Relaxed surfaces of NaCdP (P63/mmc)

Miller indices refer to the conventional cell with roughly a = 4.3 Å, c = 8.2 Å. A slab's termination, or an adsorbate's site, needn't be the most stable one. Unless it was free, the lattice is the bulk crystal's, which may come from another functional.

A (0001) slab (8 Cd, 8 Na and 8 P atoms), relaxed in r2SCAN with the first 10 atoms held:
24
Lattice="4.3602 0 0 0 7.552 0 0 0 31.2627" pbc="T T F"
P 2.18 1.259 13.576
Cd 0 2.517 13.576
P 0 5.035 13.576
Cd 2.18 6.293 13.576
Na 0 0 15.631
Na 2.18 3.776 15.631
Cd 2.18 1.259 17.687
P 0 2.517 17.687
Cd 0 5.035 17.687
P 2.18 6.293 17.687
Na 0 0.187 7.826
Cd 0 4.956 9.236
P 2.18 6.331 9.205
Cd 2.18 1.304 9.687
P 0 2.506 9.721
Na 2.18 3.875 11.489
Na 0 7.462 11.544
Na 2.18 3.866 19.719
Na 0 7.453 19.773
P 2.18 1.27 21.542
Cd 0 2.472 21.576
Cd 2.18 6.372 22.027
P 0 4.997 22.058
Na 2.18 3.589 23.437

A (0001) slab (4 Cd, 4 Na and 4 P atoms), relaxed in r2SCAN with the first 6 atoms held:
12
Lattice="4.3602 0 0 -2.1801 3.776 0 0 0 29.2074" pbc="T T F"
Na 0 0 11.521
P 2.18 1.259 13.576
Cd 0 2.517 13.576
Na 0 0 15.631
Cd 2.18 1.259 17.687
P 0 2.517 17.687
Na 0 0 7.518
P 0 2.517 9.204
Cd 2.18 1.259 9.636
Na 0 0 19.867
P 2.18 1.259 21.55
Cd 0 2.517 22.002

A (10-12) slab (10 Cd, 10 Na and 10 P atoms), relaxed in r2SCAN with the first 6 atoms held:
30
Lattice="4.3602 0 0 0 11.1635 0 0 0 26.8703" pbc="T T F"
P 0 1.135 12.972
Cd 2.18 6.717 12.972
Na 2.18 3.5 13.435
Na 0 9.082 13.435
Cd 2.18 0.284 13.899
P 0 5.865 13.899
Na 2.18 9.248 7.259
P 0 7.102 7.572
Na 0 4.215 7.809
Cd 2.18 1.498 8.439
P 0 0.186 8.656
Cd 2.18 6.395 8.71
Cd 0 8.787 9.66
P 2.18 3.759 9.812
Cd 0 2.388 10.683
Na 0 5.736 10.884
Na 2.18 11.019 10.945
P 2.18 8.243 11.023
P 2.18 9.921 15.848
Na 2.18 7.145 15.926
Na 0 1.264 15.987
Cd 0 4.612 16.188
P 2.18 3.242 17.058
Cd 0 9.377 17.211
Cd 2.18 0.605 18.16
P 0 6.814 18.215
Cd 2.18 5.503 18.431
Na 0 2.785 19.061
P 0 11.062 19.298
Na 2.18 8.916 19.612

A (10-11) slab (20 Cd, 20 Na and 20 P atoms), relaxed in r2SCAN with the first 30 atoms held:
60
Lattice="4.3602 0 0 0 18.0941 0 0 0 31.9769" pbc="T T F"
P 0 8.288 12.271
P 2.18 17.335 12.271
Na 2.18 5.895 12.557
Na 0 14.942 12.557
P 0 3.502 12.843
P 2.18 12.549 12.843
Cd 2.18 2.977 13.987
Cd 0 12.024 13.987
Na 0 0.584 14.273
Na 2.18 9.631 14.273
Cd 0 7.237 14.559
Cd 2.18 16.285 14.559
P 2.18 6.712 15.703
P 0 15.759 15.703
Na 0 4.319 15.988
Na 2.18 13.366 15.988
P 2.18 1.926 16.274
P 0 10.973 16.274
Cd 0 1.401 17.418
Cd 2.18 10.448 17.418
Na 0 8.055 17.704
Na 2.18 17.102 17.704
Cd 2.18 5.661 17.99
Cd 0 14.709 17.99
P 0 5.136 19.134
P 2.18 14.183 19.134
Na 2.18 2.743 19.42
Na 0 11.79 19.42
P 0 0.35 19.706
P 2.18 9.397 19.706
Na 0 3.138 7.359
Na 2.18 15.854 8.342
P 0 18.085 8.339
Cd 0 11.382 8.438
Cd 2.18 1.242 8.484
Na 0 8.072 8.684
P 2.18 9.923 8.736
P 2.18 3.884 8.988
P 0 13.83 9.159
Cd 0 4.025 10.336
Cd 2.18 13.386 10.397
Cd 0 17.53 10.849
Cd 2.18 8.856 11.041
Na 2.18 1.924 11.34
Na 0 11.122 11.264
Na 2.18 6.714 20.637
Na 0 15.61 20.713
Cd 2.18 17.876 20.936
Cd 0 9.202 21.128
Cd 0 4.613 21.641
Cd 2.18 13.346 21.579
P 0 12.902 22.818
P 2.18 4.754 22.989
P 2.18 16.809 23.241
Na 0 0.566 23.293
Cd 2.18 7.396 23.493
Cd 0 15.35 23.539
P 0 8.648 23.638
Na 2.18 10.878 23.635
Na 0 5.5 24.618
